Relaxed structures from a DFT study of these cases:
- tetrakis(dimethylamido)hafnium adsorbed on a full inhibitor layer of pyridine (bound by pyridine → C5H4N* + H*; 3.8 per nm²) on bare C54-TiSi2(001)
- the reaction Hf(NMe2)4 → C8H23HfN4* + H* (by C-H scission; Hf(NMe2)4 = tetrakis(dimethylamido)hafnium) at a full inhibitor layer of pyridine (bound by pyridine → C5H4N* + H*; 3.8 per nm²) on bare C54-TiSi2(001)
- the reaction Hf(NMe2)4 → Hf(NMe2)3* + NMe2* (Hf(NMe2)4 = tetrakis(dimethylamido)hafnium) at a full inhibitor layer of pyridine (bound by pyridine → C5H4N* + H*; 3.8 per nm²) on bare C54-TiSi2(001)
- the reaction [C5H4N]* + Hf(NMe2)4 → NMe2* + [C5H4N]Hf(NMe2)3* (Hf(NMe2)4 = tetrakis(dimethylamido)hafnium) at a full inhibitor layer of pyridine (bound by pyridine → C5H4N* + H*; 3.8 per nm²) on bare C54-TiSi2(001)
- tetrakis(dimethylamido)hafnium adsorbed on a full inhibitor layer of pyridine (bound by pyridine → C5H4N* + H*; 3.8 per nm²), less one molecule per cell, on bare C54-TiSi2(001)
- the reaction Hf(NMe2)4 → C8H23HfN4* + H* (by C-H scission; Hf(NMe2)4 = tetrakis(dimethylamido)hafnium) at a full inhibitor layer of pyridine (bound by pyridine → C5H4N* + H*; 3.8 per nm²), less one molecule per cell, on bare C54-TiSi2(001)
- the reaction Hf(NMe2)4 → Hf(NMe2)3* + NMe2* (Hf(NMe2)4 = tetrakis(dimethylamido)hafnium) at a full inhibitor layer of pyridine (bound by pyridine → C5H4N* + H*; 3.8 per nm²), less one molecule per cell, on bare C54-TiSi2(001)

They can include metastable forms and reference structures, such as a clean host or a free molecule. Learned potentials proposed many of the starting structures, and made any amorphous part.

A slab (C33H49HfN9Si64Ti32), relaxed in r2SCAN+rVV10 with the first 48 atoms held:
188
Lattice="12.5473 0 0 -1.763 12.492 0 0 0 30" pbc="T T F"
Si 4.962 0.254 6
Ti 2.242 0.781 6
Si 12.07 1.307 6
Si 9.447 1.816 6
Ti 6.727 2.342 6
Si 4.008 2.869 6
Si 1.384 3.377 6
Ti 11.212 3.904 6
Si 8.493 4.43 6
Si 5.869 4.939 6
Ti 3.15 5.465 6
Si 0.43 5.992 6
Si 10.354 6.5 6
Ti 7.634 7.027 6
Si 4.915 7.553 6
Si 2.292 8.062 6
Ti -0.428 8.588 6
Si 9.4 9.115 6
Si 6.776 9.623 6
Ti 4.057 10.15 6
Si 1.338 10.676 6
Si -1.286 11.184 6
Ti 8.542 11.711 6
Si 5.822 12.238 6
Ti 0 0 8.127
Si 9.828 0.527 8.127
Si 7.204 1.035 8.127
Ti 4.485 1.562 8.127
Si 1.765 2.088 8.127
Si 11.689 2.596 8.127
Ti 8.97 3.123 8.127
Si 6.25 3.65 8.127
Si 3.627 4.158 8.127
Ti 0.907 4.684 8.127
Si 10.735 5.211 8.127
Si 8.112 5.719 8.127
Ti 5.392 6.246 8.127
Si 2.673 6.773 8.127
Si 0.049 7.281 8.127
Ti 9.877 7.808 8.127
Si 7.158 8.334 8.127
Si 4.534 8.842 8.127
Ti 1.815 9.369 8.127
Si -0.905 9.896 8.127
Si 9.019 10.404 8.127
Ti 6.299 10.931 8.127
Si 3.58 11.457 8.127
Si 0.956 11.965 8.127
Si 8.03 2.07 10.246
Si 9.102 6.673 10.201
Si 6.169 7.319 10.203
Si 0.862 8.341 10.246
Si 5.368 9.919 10.203
Ti 6.252 0.031 10.308
Si 3.511 0.559 10.257
Si 0.904 1.051 10.287
Si 5.415 2.614 10.275
Si -0.011 3.631 10.31
Si 9.913 4.114 10.268
Ti 7.206 4.695 10.335
Si 4.494 5.186 10.28
Si 1.856 5.72 10.253
Ti -0.858 6.194 10.257
Ti 3.565 7.862 10.314
Ti 8.113 9.298 10.276
Si 2.708 10.453 10.262
Ti 0.018 10.936 10.295
Si 9.887 11.417 10.252
Si 7.233 11.909 10.258
Ti 10.746 1.55 10.389
Ti 2.71 3.125 10.368
Si 10.789 8.807 10.366
Si 7.702 7.177 11.991
Si 11.352 0.077 12.31
Si 4.103 6.454 12.276
Si 11.468 7.503 12.342
Ti 5.799 8.682 12.328
Si 7.714 10.592 12.341
Si 4.953 11.103 12.3
Ti 8.575 0.644 12.41
Si 7.732 3.17 12.361
Si -0.325 4.889 12.395
Ti 9.439 5.386 12.396
Ti 1.438 7.061 12.412
Si 0.534 9.59 12.388
Ti 2.233 11.739 12.446
Si -0.313 12.318 12.403
Si 5.888 1.416 12.49
Si 3.163 1.767 12.487
Ti 4.902 3.864 12.485
Si 2.231 4.568 12.484
Si 3.155 9.27 12.524
Ti 10.439 10.186 12.473
Ti 0.44 2.292 12.595
Si 10.26 2.942 12.632
Si 6.919 5.216 13.118
H 5.021 7.22 13.35
H 5.767 11.895 13.445
H 6.979 9.709 13.528
H -0.568 9.99 13.557
H 0.727 11.698 13.586
C 10.309 7.548 13.824
C 3.211 4.106 14.01
N 9.819 8.825 14.042
N 3.383 2.695 14.153
C 5.8 0.763 14.28
C 3.026 8.582 14.3
N 9.431 0.97 14.379
C 9.949 2.233 14.409
N 1.972 7.709 14.405
N 3.146 12.208 14.363
N 0.433 2.19 14.586
H 10.463 5.544 14.582
C 9.999 6.522 14.73
H 0.297 0.103 14.856
H 0.178 4.251 14.915
H 3.693 5.997 14.869
C 3.662 4.93 15.05
C 9.073 9.048 15.133
H 7.088 2.098 15.339
H 4.669 9.502 15.317
H 8.748 10.073 15.28
C 0.525 1.005 15.421
C 6.427 1.241 15.426
C 3.668 2.212 15.392
C 0.509 3.346 15.43
C 3.793 8.871 15.428
H 7.09 11.77 15.406
C 9.254 0.28 15.52
H 3.621 1.142 15.504
C 10.071 2.871 15.646
H 0.712 6.635 15.627
C 1.576 7.289 15.616
H 2.15 10.871 15.577
C 2.896 11.655 15.565
H 1.567 3.561 15.723
H 10.373 3.908 15.681
C 9.176 6.757 15.822
H 1.53 0.891 15.851
C 8.721 8.056 16.036
H 12.374 1.075 16.268
H -0.08 3.206 16.347
C 4.016 4.446 16.317
C 3.984 3.001 16.473
H 8.9 5.947 16.488
C 6.191 0.643 16.656
H -0.517 5.241 16.676
C 3.395 8.417 16.68
C 3.524 12.074 16.724
C 9.501 0.828 16.763
C 9.862 2.173 16.827
C 2.234 7.65 16.779
H 8.095 8.304 16.884
H 4.626 5.064 16.968
H 4.415 2.519 17.346
H 6.681 1.012 17.55
H 3.962 8.68 17.567
H 9.355 0.233 17.656
C -0.51 5.582 17.708
H -0.598 6.679 17.694
H 1.856 7.297 17.73
H 3.29 11.583 17.661
H 9.998 2.664 17.785
H 3.152 0.828 17.941
Hf 2.232 3.875 17.949
H 1.578 0.027 18.001
H 11.12 5.202 18.191
N 0.674 5.148 18.42
C 2.218 0.771 18.499
N 1.564 2.06 18.58
H 12.184 1.213 18.774
H 3.705 6.244 18.768
C 0.304 1.919 19.292
H -0.21 2.878 19.369
H 2.445 0.375 19.502
N 3.516 4.264 19.459
H 5.187 5.57 19.461
C 4.09 5.59 19.556
C 0.606 5.687 19.773
H 0.578 6.789 19.766
H 0.462 1.53 20.309
H -0.312 5.353 20.282
H 3.52 2.419 20.442
H 1.457 5.366 20.372
H 5.069 3.286 20.506
C 3.975 3.405 20.526
H 3.853 6.062 20.521
H 3.717 3.818 21.514

A slab (C25H25N5Si64Ti32), relaxed in r2SCAN+rVV10 with the first 48 atoms held:
151
Lattice="12.5473 0 0 -1.763 12.492 0 0 0 25" pbc="T T F"
Si 4.962 0.254 6
Ti 2.242 0.781 6
Si 12.07 1.307 6
Si 9.447 1.816 6
Ti 6.727 2.342 6
Si 4.008 2.869 6
Si 1.384 3.377 6
Ti 11.212 3.904 6
Si 8.493 4.43 6
Si 5.869 4.939 6
Ti 3.15 5.465 6
Si 0.43 5.992 6
Si 10.354 6.5 6
Ti 7.634 7.027 6
Si 4.915 7.553 6
Si 2.292 8.062 6
Ti -0.428 8.588 6
Si 9.4 9.115 6
Si 6.776 9.623 6
Ti 4.057 10.15 6
Si 1.338 10.676 6
Si -1.286 11.184 6
Ti 8.542 11.711 6
Si 5.822 12.238 6
Ti 0 0 8.127
Si 9.828 0.527 8.127
Si 7.204 1.035 8.127
Ti 4.485 1.562 8.127
Si 1.765 2.088 8.127
Si 11.689 2.596 8.127
Ti 8.97 3.123 8.127
Si 6.25 3.65 8.127
Si 3.627 4.158 8.127
Ti 0.907 4.684 8.127
Si 10.735 5.211 8.127
Si 8.112 5.719 8.127
Ti 5.392 6.246 8.127
Si 2.673 6.773 8.127
Si 0.049 7.281 8.127
Ti 9.877 7.808 8.127
Si 7.158 8.334 8.127
Si 4.534 8.842 8.127
Ti 1.815 9.369 8.127
Si -0.905 9.896 8.127
Si 9.019 10.404 8.127
Ti 6.299 10.931 8.127
Si 3.58 11.457 8.127
Si 0.956 11.965 8.127
Si 3.546 0.518 10.228
Si 5.409 2.584 10.24
Si 4.491 5.212 10.244
Si 9.093 6.681 10.207
Si 6.17 7.335 10.207
Si 0.861 8.345 10.243
Si 5.341 9.934 10.226
Ti 6.256 0.035 10.335
Si 0.911 1.022 10.256
Si 8.056 2.06 10.264
Ti 2.692 3.153 10.323
Si -0.016 3.645 10.291
Si 9.901 4.118 10.267
Ti 7.198 4.684 10.342
Si 1.823 5.748 10.254
Ti -0.861 6.195 10.26
Ti 8.101 9.316 10.292
Si 2.71 10.453 10.286
Ti 0.017 10.927 10.3
Si 9.873 11.43 10.265
Si 7.24 11.926 10.269
Ti 10.766 1.55 10.37
Ti 3.561 7.85 10.375
Si 10.772 8.813 10.373
Si 7.698 7.193 12.004
Si 3.285 1.724 12.232
Si 11.387 0.123 12.325
Ti 4.931 3.867 12.32
Si 11.456 7.498 12.347
Ti 0.582 2.314 12.434
Si 7.763 3.163 12.386
Si -0.273 4.858 12.396
Ti 9.428 5.384 12.405
Si 4.168 6.364 12.36
Ti 1.429 7.06 12.404
Ti 5.768 8.685 12.361
Si 0.505 9.572 12.394
Si 7.628 10.592 12.376
Si 4.989 11.144 12.371
Si -0.312 12.329 12.405
Ti 8.591 0.676 12.457
Si 2.312 4.631 12.541
Ti 10.41 10.187 12.483
Ti 2.226 11.738 12.491
Si 5.902 1.476 12.567
Si 10.454 3.007 12.571
Si 3.103 9.297 12.576
Si 6.898 5.212 13.075
H 4.96 7.247 13.456
H 6.978 9.626 13.573
H -0.584 9.995 13.565
H 0.657 11.795 13.61
H 5.679 12.018 13.555
C 10.301 7.523 13.831
N 9.795 8.795 14.039
C 10.303 2.297 14.332
N 1.539 2.733 14.333
C 2.401 3.808 14.25
C 5.623 0.926 14.367
N 9.458 1.211 14.383
N 2.045 7.592 14.419
C 2.979 8.593 14.356
N 2.959 12.394 14.461
H 10.49 5.523 14.628
C 10.015 6.499 14.749
C 9.037 9.016 15.123
H 3.887 4.988 15.242
C 3.22 4.135 15.331
H 8.693 10.036 15.26
H 6.871 2.313 15.414
H 11.566 3.627 15.433
H 4.419 9.752 15.433
H 0.829 1.157 15.471
C 6.169 1.492 15.519
C 1.509 2.003 15.466
C 10.899 2.773 15.5
C 3.66 8.981 15.509
H 6.841 12.22 15.54
C 9.267 0.587 15.563
H 0.989 6.255 15.582
C 1.739 7.039 15.605
H 1.872 11.138 15.686
C 2.605 11.937 15.676
C 9.181 6.735 15.833
C 8.697 8.024 16.03
C 3.174 3.383 16.496
H 8.928 5.93 16.513
C 2.299 2.297 16.56
C 9.856 1.009 16.738
C 10.681 2.138 16.713
C 3.344 8.406 16.732
C 5.817 1.002 16.766
C 2.352 7.425 16.782
C 3.136 12.444 16.845
H 8.06 8.268 16.871
H 3.814 3.626 17.336
H 2.242 1.67 17.441
H 11.153 2.5 17.619
H 3.855 8.718 17.636
H 9.665 0.468 17.656
H 6.244 1.431 17.666
H 2.068 6.953 17.713
H 2.822 12.034 17.796

A slab (C33H49HfN9Si64Ti32), relaxed in r2SCAN+rVV10 with the first 48 atoms held:
188
Lattice="12.5473 0 0 -1.763 12.492 0 0 0 30" pbc="T T F"
Si 4.962 0.254 6
Ti 2.242 0.781 6
Si 12.07 1.307 6
Si 9.447 1.816 6
Ti 6.727 2.342 6
Si 4.008 2.869 6
Si 1.384 3.377 6
Ti 11.212 3.904 6
Si 8.493 4.43 6
Si 5.869 4.939 6
Ti 3.15 5.465 6
Si 0.43 5.992 6
Si 10.354 6.5 6
Ti 7.634 7.027 6
Si 4.915 7.553 6
Si 2.292 8.062 6
Ti -0.428 8.588 6
Si 9.4 9.115 6
Si 6.776 9.623 6
Ti 4.057 10.15 6
Si 1.338 10.676 6
Si -1.286 11.184 6
Ti 8.542 11.711 6
Si 5.822 12.238 6
Ti 0 0 8.127
Si 9.828 0.527 8.127
Si 7.204 1.035 8.127
Ti 4.485 1.562 8.127
Si 1.765 2.088 8.127
Si 11.689 2.596 8.127
Ti 8.97 3.123 8.127
Si 6.25 3.65 8.127
Si 3.627 4.158 8.127
Ti 0.907 4.684 8.127
Si 10.735 5.211 8.127
Si 8.112 5.719 8.127
Ti 5.392 6.246 8.127
Si 2.673 6.773 8.127
Si 0.049 7.281 8.127
Ti 9.877 7.808 8.127
Si 7.158 8.334 8.127
Si 4.534 8.842 8.127
Ti 1.815 9.369 8.127
Si -0.905 9.896 8.127
Si 9.019 10.404 8.127
Ti 6.299 10.931 8.127
Si 3.58 11.457 8.127
Si 0.956 11.965 8.127
Si 3.545 0.532 10.232
Si 0.91 1.028 10.247
Ti -0.856 6.193 10.247
Si 9.077 6.693 10.234
Si 6.182 7.304 10.225
Si 0.859 8.339 10.238
Si 5.342 9.932 10.222
Ti 6.255 0.04 10.334
Si 8.05 2.061 10.278
Si 5.42 2.583 10.254
Ti 2.693 3.154 10.319
Si -0.021 3.643 10.284
Si 9.903 4.123 10.263
Ti 7.194 4.685 10.337
Si 4.521 5.217 10.261
Si 1.83 5.735 10.252
Ti 8.098 9.318 10.306
Si 2.709 10.46 10.277
Ti 0.016 10.931 10.292
Si 9.865 11.434 10.256
Si 7.229 11.933 10.277
Ti 10.762 1.551 10.364
Ti 3.552 7.857 10.353
Si 10.766 8.819 10.356
Si 7.662 7.12 12.061
Si 3.312 1.757 12.237
Si 11.375 0.122 12.319
Si 4.064 6.383 12.333
Si 11.435 7.497 12.302
Ti 5.788 8.691 12.338
Ti 0.579 2.311 12.419
Ti 5.015 3.906 12.35
Si -0.272 4.859 12.385
Ti 9.459 5.361 12.399
Ti 1.416 7.049 12.396
Si 0.515 9.569 12.374
Si 7.648 10.597 12.398
Si 4.987 11.142 12.362
Si -0.334 12.33 12.391
Ti 8.585 0.706 12.451
Si 7.676 3.251 12.454
Si 2.31 4.581 12.545
Ti 10.416 10.194 12.458
Ti 2.203 11.737 12.476
Si 5.908 1.458 12.578
Si 10.473 3.003 12.553
Si 3.113 9.301 12.566
H 5.549 5.367 13.224
H 4.95 7.248 13.371
H -0.572 9.988 13.531
H 5.693 12.008 13.537
Si 7.17 5.295 13.627
H 7.004 9.626 13.594
H 0.633 11.81 13.593
C 10.401 7.577 13.869
N 9.918 8.851 14.074
C 10.306 2.315 14.319
N 1.494 2.694 14.327
C 2.364 3.763 14.266
C 2.982 8.583 14.336
C 5.609 0.85 14.365
N 9.471 1.22 14.374
N 2.046 7.584 14.403
N 2.907 12.353 14.445
H 10.817 5.661 14.755
C 10.384 6.645 14.918
H 5.517 6.239 15.216
H 6.954 7.256 15.17
H 3.839 4.916 15.301
C 6.618 6.219 15.309
C 9.468 9.192 15.291
H 0.762 1.099 15.423
C 1.45 1.938 15.444
H 6.986 2.076 15.423
H 11.543 3.668 15.42
C 3.171 4.062 15.362
H 4.44 9.727 15.394
H 9.118 10.215 15.398
C 6.22 1.32 15.524
C 10.88 2.811 15.49
C 3.684 8.955 15.481
H 6.882 12.214 15.532
C 9.286 0.597 15.556
H 1.001 6.245 15.575
C 1.756 7.023 15.59
H 1.798 11.091 15.643
C 2.557 11.865 15.649
H 7.788 3.817 16.167
C 9.935 7.013 16.173
H 6.767 9.386 16.244
H 6.025 3.878 16.368
C 9.484 8.321 16.367
C 2.239 2.197 16.545
C 3.118 3.28 16.51
N 7.016 5.732 16.613
C 9.849 1.045 16.735
C 10.651 2.191 16.708
C 6.973 4.293 16.737
C 3.395 8.365 16.705
C 5.869 0.81 16.763
C 2.395 7.393 16.759
C 3.129 12.306 16.826
H 9.953 6.311 16.995
C 6.62 9.851 17.223
H 5.668 10.405 17.19
H 9.173 8.675 17.344
H 2.177 1.55 17.411
H 3.757 3.499 17.357
H 7.417 10.602 17.357
H 11.101 2.573 17.617
H 3.939 8.653 17.599
H 9.655 0.51 17.656
H 6.347 1.177 17.666
H 2.124 6.911 17.69
H 7.076 3.988 17.786
H 2.814 11.876 17.768
H 4.429 5.729 18.088
Hf 7.125 6.882 18.294
N 6.627 8.872 18.285
H 9.071 4.625 18.777
H 10.611 5.466 19.007
C 4.538 5.586 19.169
N 8.879 6.654 19.306
H 4.347 4.522 19.385
C 9.576 5.387 19.378
C 6.258 9.478 19.549
H 5.244 9.91 19.514
N 5.853 5.991 19.615
H 10.582 7.87 19.623
H 3.737 6.162 19.661
H 6.945 10.295 19.825
C 9.579 7.684 20.041
H 9.026 8.625 20.01
H 9.634 5.013 20.411
H 6.273 8.742 20.358
C 6.028 5.773 21.031
H 9.718 7.408 21.097
H 5.87 4.717 21.3
H 7.038 6.051 21.337
H 5.314 6.363 21.631

A slab (C33H49HfN9Si64Ti32), relaxed in r2SCAN+rVV10 with the first 48 atoms held:
188
Lattice="12.5473 0 0 -1.763 12.492 0 0 0 30" pbc="T T F"
Si 4.962 0.254 6
Ti 2.242 0.781 6
Si 12.07 1.307 6
Si 9.447 1.816 6
Ti 6.727 2.342 6
Si 4.008 2.869 6
Si 1.384 3.377 6
Ti 11.212 3.904 6
Si 8.493 4.43 6
Si 5.869 4.939 6
Ti 3.15 5.465 6
Si 0.43 5.992 6
Si 10.354 6.5 6
Ti 7.634 7.027 6
Si 4.915 7.553 6
Si 2.292 8.062 6
Ti -0.428 8.588 6
Si 9.4 9.115 6
Si 6.776 9.623 6
Ti 4.057 10.15 6
Si 1.338 10.676 6
Si -1.286 11.184 6
Ti 8.542 11.711 6
Si 5.822 12.238 6
Ti 0 0 8.127
Si 9.828 0.527 8.127
Si 7.204 1.035 8.127
Ti 4.485 1.562 8.127
Si 1.765 2.088 8.127
Si 11.689 2.596 8.127
Ti 8.97 3.123 8.127
Si 6.25 3.65 8.127
Si 3.627 4.158 8.127
Ti 0.907 4.684 8.127
Si 10.735 5.211 8.127
Si 8.112 5.719 8.127
Ti 5.392 6.246 8.127
Si 2.673 6.773 8.127
Si 0.049 7.281 8.127
Ti 9.877 7.808 8.127
Si 7.158 8.334 8.127
Si 4.534 8.842 8.127
Ti 1.815 9.369 8.127
Si -0.905 9.896 8.127
Si 9.019 10.404 8.127
Ti 6.299 10.931 8.127
Si 3.58 11.457 8.127
Si 0.956 11.965 8.127
Si 3.544 0.526 10.23
Si 0.911 1.025 10.25
Si 5.415 2.58 10.249
Si 9.078 6.687 10.212
Si 6.186 7.334 10.215
Si 0.854 8.346 10.239
Si 5.341 9.931 10.233
Ti 6.257 0.032 10.338
Si 8.06 2.039 10.255
Ti 2.696 3.157 10.326
Si -0.015 3.644 10.287
Si 9.907 4.115 10.27
Si 4.503 5.227 10.26
Si 1.82 5.743 10.252
Ti -0.864 6.196 10.255
Ti 8.103 9.319 10.284
Si 2.709 10.46 10.283
Ti 0.015 10.931 10.292
Si 9.872 11.432 10.257
Si 7.241 11.915 10.275
Ti 10.767 1.547 10.368
Ti 7.197 4.674 10.364
Ti 3.551 7.862 10.355
Si 10.77 8.822 10.355
Si 7.732 7.256 12.04
Si 3.295 1.739 12.238
Si 11.389 0.12 12.322
Ti 4.963 3.875 12.326
Si 4.024 6.382 12.329
Si 11.442 7.509 12.321
Ti 0.581 2.308 12.428
Si 7.793 3.083 12.39
Si -0.278 4.859 12.389
Ti 9.491 5.406 12.41
Ti 1.404 7.051 12.403
Ti 5.745 8.656 12.367
Si 0.497 9.578 12.38
Si 7.637 10.563 12.385
Si 4.976 11.131 12.374
Si -0.337 12.326 12.394
Ti 8.61 0.651 12.467
Si 2.301 4.599 12.547
Ti 10.403 10.183 12.467
Ti 2.198 11.74 12.49
Si 5.886 1.444 12.594
Si 10.469 3 12.576
Si 3.095 9.301 12.565
Si 7.088 5.169 12.982
H 4.953 7.137 13.401
H -0.59 9.997 13.546
H 5.654 5.128 13.639
H 6.982 9.587 13.57
H 0.625 11.793 13.596
H 5.693 11.984 13.558
C 10.349 7.549 13.853
N 9.863 8.823 14.059
C 10.31 2.307 14.342
N 1.497 2.727 14.341
C 2.337 3.819 14.278
C 2.914 8.632 14.349
C 5.605 0.866 14.39
N 9.487 1.205 14.392
N 2.006 7.607 14.409
N 2.87 12.4 14.474
H 10.641 5.588 14.71
C 10.193 6.571 14.853
C 9.264 9.112 15.224
H 8.92 10.136 15.339
C 3.061 4.209 15.403
H 3.703 5.083 15.354
H 6.979 6.724 15.431
H 4.208 9.931 15.443
H 0.763 1.155 15.467
C 6.199 1.364 15.548
C 1.415 2.022 15.486
H 6.988 2.1 15.452
C 10.863 2.817 15.517
H 11.519 3.679 15.453
C 3.484 9.127 15.518
H 6.881 12.209 15.549
C 9.282 0.594 15.576
H 0.933 6.291 15.584
C 1.651 7.105 15.606
H 5.358 7.574 15.713
H 1.66 11.247 15.684
C 2.453 11.987 15.684
H 5.892 4.025 15.783
C 6.09 6.835 16.048
C 9.548 6.88 16.04
C 9.091 8.183 16.236
H 6.421 9.644 16.29
H 7.399 4.626 16.48
C 2.116 2.374 16.623
C 2.946 3.495 16.588
C 10.614 2.208 16.738
C 6.318 4.529 16.661
C 5.785 0.913 16.793
C 9.817 1.059 16.762
H 9.404 6.127 16.808
C 2.167 7.586 16.794
C 3.101 8.621 16.754
N 5.673 5.803 16.856
C 2.999 12.459 16.861
H 8.588 8.469 17.149
C 6.48 10.128 17.267
H 7.457 10.636 17.329
H 5.71 10.917 17.311
H 2.016 1.772 17.518
H 3.504 3.806 17.462
H 6.165 3.878 17.525
H 9.605 0.535 17.685
H 6.247 1.295 17.697
H 11.044 2.603 17.651
H 1.852 7.149 17.733
H 3.521 9.026 17.669
H 2.631 12.088 17.809
N 6.325 9.162 18.323
Hf 5.961 7.161 18.452
H 4.35 4.88 19.321
H 9.717 6.535 19.324
N 7.605 6.394 19.401
H 8.853 8.079 19.363
H 8.336 4.407 19.522
H 2.718 5.533 19.464
N 4.279 6.96 19.626
C 6.476 9.777 19.63
C 8.842 7.057 19.744
H 6.594 4.581 19.754
C 3.749 5.633 19.843
H 7.465 10.245 19.75
H 5.72 10.558 19.812
H 2.433 7.947 19.941
C 7.559 5.057 19.954
H 3.876 8.958 20.119
C 3.479 7.956 20.294
H 6.372 9.031 20.429
H 8.993 7.102 20.834
H 3.732 5.36 20.91
H 7.7 5.059 21.046
H 3.444 7.797 21.383

A slab (C33H49HfN9Si64Ti32), relaxed in r2SCAN+rVV10 with the first 48 atoms held:
188
Lattice="12.5473 0 0 -1.763 12.492 0 0 0 30" pbc="T T F"
Si 4.962 0.254 6
Ti 2.242 0.781 6
Si 12.07 1.307 6
Si 9.447 1.816 6
Ti 6.727 2.342 6
Si 4.008 2.869 6
Si 1.384 3.377 6
Ti 11.212 3.904 6
Si 8.493 4.43 6
Si 5.869 4.939 6
Ti 3.15 5.465 6
Si 0.43 5.992 6
Si 10.354 6.5 6
Ti 7.634 7.027 6
Si 4.915 7.553 6
Si 2.292 8.062 6
Ti -0.428 8.588 6
Si 9.4 9.115 6
Si 6.776 9.623 6
Ti 4.057 10.15 6
Si 1.338 10.676 6
Si -1.286 11.184 6
Ti 8.542 11.711 6
Si 5.822 12.238 6
Ti 0 0 8.127
Si 9.828 0.527 8.127
Si 7.204 1.035 8.127
Ti 4.485 1.562 8.127
Si 1.765 2.088 8.127
Si 11.689 2.596 8.127
Ti 8.97 3.123 8.127
Si 6.25 3.65 8.127
Si 3.627 4.158 8.127
Ti 0.907 4.684 8.127
Si 10.735 5.211 8.127
Si 8.112 5.719 8.127
Ti 5.392 6.246 8.127
Si 2.673 6.773 8.127
Si 0.049 7.281 8.127
Ti 9.877 7.808 8.127
Si 7.158 8.334 8.127
Si 4.534 8.842 8.127
Ti 1.815 9.369 8.127
Si -0.905 9.896 8.127
Si 9.019 10.404 8.127
Ti 6.299 10.931 8.127
Si 3.58 11.457 8.127
Si 0.956 11.965 8.127
Si 3.548 0.517 10.228
Si 5.408 2.584 10.238
Si 4.49 5.21 10.24
Si 9.095 6.681 10.207
Si 6.166 7.336 10.202
Si 0.86 8.348 10.245
Si 5.342 9.94 10.229
Ti 6.254 0.038 10.331
Si 0.91 1.021 10.255
Si 8.056 2.061 10.264
Ti 2.69 3.153 10.32
Si -0.018 3.647 10.287
Si 9.901 4.119 10.266
Ti 7.196 4.684 10.336
Si 1.821 5.748 10.254
Ti -0.86 6.198 10.262
Ti 8.1 9.316 10.292
Si 2.706 10.456 10.288
Ti 0.016 10.926 10.304
Si 9.871 11.429 10.269
Si 7.235 11.931 10.267
Ti 10.766 1.548 10.37
Ti 3.56 7.853 10.378
Si 10.772 8.812 10.38
Si 7.693 7.193 11.995
Si 3.273 1.722 12.229
Si 11.391 0.126 12.332
Ti 4.925 3.863 12.315
Ti 0.574 2.316 12.428
Si 7.757 3.169 12.383
Si -0.265 4.858 12.391
Ti 9.417 5.381 12.41
Si 4.165 6.353 12.359
Ti 1.441 7.059 12.402
Si 11.479 7.504 12.357
Ti 5.752 8.677 12.355
Si 0.498 9.57 12.401
Si 7.625 10.61 12.36
Si 4.96 11.144 12.372
Si -0.32 12.329 12.409
Ti 8.586 0.678 12.46
Si 2.314 4.626 12.543
Ti 10.395 10.179 12.497
Ti 2.216 11.741 12.497
Si 5.907 1.481 12.557
Si 10.452 3.006 12.563
Si 3.103 9.308 12.586
Si 6.879 5.216 13.059
H 4.952 7.243 13.455
H 6.916 9.666 13.536
H -0.598 9.994 13.572
H 0.643 11.809 13.626
H 5.675 11.998 13.553
C 10.309 7.499 13.816
N 9.738 8.746 14.013
C 2.403 3.794 14.249
C 10.285 2.318 14.332
N 1.521 2.735 14.324
C 5.625 0.946 14.358
N 9.428 1.243 14.397
N 2.089 7.572 14.413
C 2.999 8.596 14.362
N 2.974 12.403 14.456
H 10.543 5.497 14.595
C 9.99 6.433 14.676
C 8.835 8.878 14.996
H 8.433 9.876 15.132
C 3.227 4.095 15.334
H 3.914 4.932 15.253
H 0.772 1.171 15.447
H 6.844 2.363 15.398
H 11.549 3.661 15.416
C 6.158 1.529 15.508
C 1.469 2.001 15.453
C 10.859 2.826 15.497
C 3.679 8.978 15.519
H 4.415 9.774 15.454
H 10.769 11.146 15.499
C 9.188 0.673 15.595
H 1.097 6.168 15.554
C 8.991 6.574 15.63
C 1.824 6.973 15.588
H 6.752 12.313 15.586
H 1.921 11.127 15.686
C 2.638 11.939 15.672
C 8.403 7.827 15.793
H 0.199 9.606 16.065
H 8.697 5.732 16.244
C 3.158 3.339 16.497
H 7.614 7.988 16.515
C 2.259 2.272 16.553
C 10.583 11.18 16.588
C 10.584 2.251 16.729
C 3.398 8.363 16.73
H 9.511 11.339 16.733
C 5.822 1.033 16.757
C 9.734 1.144 16.773
C 2.446 7.342 16.764
C 3.166 12.455 16.84
H -1.452 12.078 16.974
C -0.084 9.804 17.111
H 7.589 10.385 17.107
H 11.169 5.416 17.204
H 3.8 3.564 17.34
N 11.037 9.987 17.257
H 2.181 1.643 17.432
H -0.46 6.904 17.432
H 0.47 10.696 17.446
H 11.03 2.646 17.636
H 3.904 8.672 17.638
H 9.497 0.648 17.706
H 6.242 1.473 17.655
H 2.195 6.832 17.686
H 0.27 8.962 17.713
H 6.226 9.468 17.756
H 2.869 12.034 17.792
C 11.449 6.181 17.945
C 7.102 10.078 18.036
H 9.054 5.104 18.411
N 10.284 6.825 18.507
H 6.711 10.988 18.518
Hf 9.971 8.837 18.561
H -0.493 5.678 18.718
N 8.012 9.363 18.899
C 9.395 5.869 19.127
H 8.506 6.364 19.528
H 9.884 5.332 19.955
H 6.514 8.365 20.024
H 10.505 11.282 20.004
C 7.378 9.036 20.161
N 10.844 9.236 20.356
H 7.009 9.937 20.675
H 8.084 8.542 20.833
C 10.914 10.621 20.774
H 11.347 7.314 21.004
H -0.596 10.941 20.962
C -1.145 8.348 21.347
H -0.088 8.582 21.555
H 10.344 10.8 21.699
H 10.868 8.418 22.308
